Relaxed structures: In0.8125Ga0.1875As/In0.0625Al0.9375As0.625Sb0.375 on InAs(001)

Each layer is strained to the substrate's lattice, and an alloy is one quasirandom cell.

Bulk In0.0625Al0.9375As0.625Sb0.375, strained in its (001) plane (15 Al, 10 As, 1 In and 6 Sb atoms), relaxed in r2SCAN+rVV10:
32
Lattice="8.6069 0 0 0 8.6069 0 0 0 11.3011" pbc="T T T"
Al 4.406 0.01 0.562
Al 4.405 4.292 0.563
In 8.506 0.115 0.672
Al 8.489 4.181 0.661
Sb 2.176 4.259 2.046
Sb 2.271 0.033 2.125
As 6.315 0.027 2.14
As 6.41 4.262 2.061
Al 6.42 6.437 3.389
Al 6.324 2.159 3.496
Al 2.158 6.432 3.551
Al 2.288 2.168 3.668
As 4.348 2.162 5.033
Sb 8.574 2.151 4.994
Sb 4.333 6.444 5.033
Sb 8.558 6.457 5.003
Al 4.323 0.114 6.457
Al 4.323 4.189 6.455
Al 8.594 0.009 6.557
Al 8.593 4.296 6.553
As 2.19 0.035 7.836
As 6.423 0.036 7.833
As 2.201 4.276 7.814
As 6.412 4.276 7.814
Al 2.292 6.448 9.114
Al 6.335 6.45 9.066
Al 2.18 2.17 9.199
Al 6.436 2.168 9.157
As 8.579 2.246 10.435
As 4.342 2.153 10.527
Sb 8.588 6.374 10.464
As 4.347 6.455 10.538

A superlattice of the two layers (22 Al, 37 As, 5 Ga, 21 In and 11 Sb atoms), relaxed in r2SCAN:
96
Lattice="8.6069 0 0 0 8.6069 0 0 0 34.6998" pbc="T T T"
In 4.351 0.051 0.752
Ga 4.36 4.251 0.787
In 8.554 4.316 0.813
In 8.543 8.588 0.872
As 2.259 4.283 2.123
As 2.184 0.007 2.244
As 6.349 4.377 2.283
As 6.4 8.508 2.401
In 2.193 2.186 3.713
In 2.205 6.41 3.683
Ga 6.389 6.407 3.736
In 6.415 2.177 3.76
As 8.515 6.434 5.048
As 0.012 2.152 5.17
As 4.384 6.349 5.207
As 4.293 2.244 5.294
Ga 4.317 4.313 6.646
In 8.591 4.325 6.625
In 8.588 8.569 6.627
In 4.316 8.581 6.653
As 2.248 4.316 8.02
As 6.357 4.303 8.052
As 2.153 8.597 8.134
As 6.449 8.605 8.168
In 2.192 2.192 9.602
In 6.42 2.19 9.624
In 2.189 6.419 9.594
In 6.416 6.416 9.617
As 0.002 2.168 11.083
As 0.01 6.436 11.05
As 4.306 2.245 11.203
As 4.291 6.368 11.166
Ga 4.305 4.331 12.566
In 8.605 4.321 12.589
In 4.301 8.588 12.609
In 8.603 8.587 12.562
As 2.267 4.312 13.973
As 6.342 4.406 13.983
As 6.465 8.499 14.101
As 2.136 8.604 14.097
In 6.415 2.186 15.424
In 2.2 2.195 15.538
Ga 6.426 6.415 15.454
In 2.176 6.416 15.558
As 8.561 2.278 16.922
As 8.458 6.335 16.887
As 4.454 6.451 16.969
As 4.363 2.152 17.059
In 8.483 0.008 18.286
Al 4.44 4.321 18.303
Al 8.458 4.3 18.312
Al 4.445 8.587 18.292
Sb 2.157 4.307 19.69
Sb 2.248 -0.001 19.758
As 6.35 0.016 19.841
As 6.435 4.288 19.775
Al 6.428 6.445 21.092
Al 6.352 2.164 21.164
Al 2.157 6.438 21.234
Al 2.269 2.172 21.267
As 4.333 2.164 22.646
Sb 8.592 2.154 22.65
Sb 4.33 6.45 22.704
Sb 8.565 6.46 22.684
Al 4.316 0.129 24.093
Al 4.317 4.182 24.093
Al 8.599 0.017 24.208
Al 8.598 4.293 24.205
As 6.412 4.271 25.446
As 2.191 0.04 25.471
As 6.42 0.042 25.458
As 2.201 4.274 25.454
Al 2.29 6.452 26.735
Al 6.337 6.455 26.687
Al 2.176 2.168 26.823
Al 6.436 2.164 26.781
As 4.337 2.152 28.126
As 8.578 2.231 28.053
Sb 8.59 6.387 28.091
As 4.343 6.458 28.144
Al 4.396 4.287 29.449
Al 4.399 0.018 29.454
In 8.517 0.12 29.625
Al 8.488 4.172 29.553
Sb 2.174 4.241 30.932
As 6.403 4.256 30.92
As 6.285 0.04 31.039
Sb 2.303 0.055 31.063
Al 6.4 6.424 32.231
Al 6.296 2.182 32.381
Al 2.171 6.414 32.423
Al 2.323 2.196 32.615
Sb 8.548 2.133 33.822
Sb 8.539 6.469 33.781
Sb 4.344 6.343 33.894
As 4.384 2.266 33.986
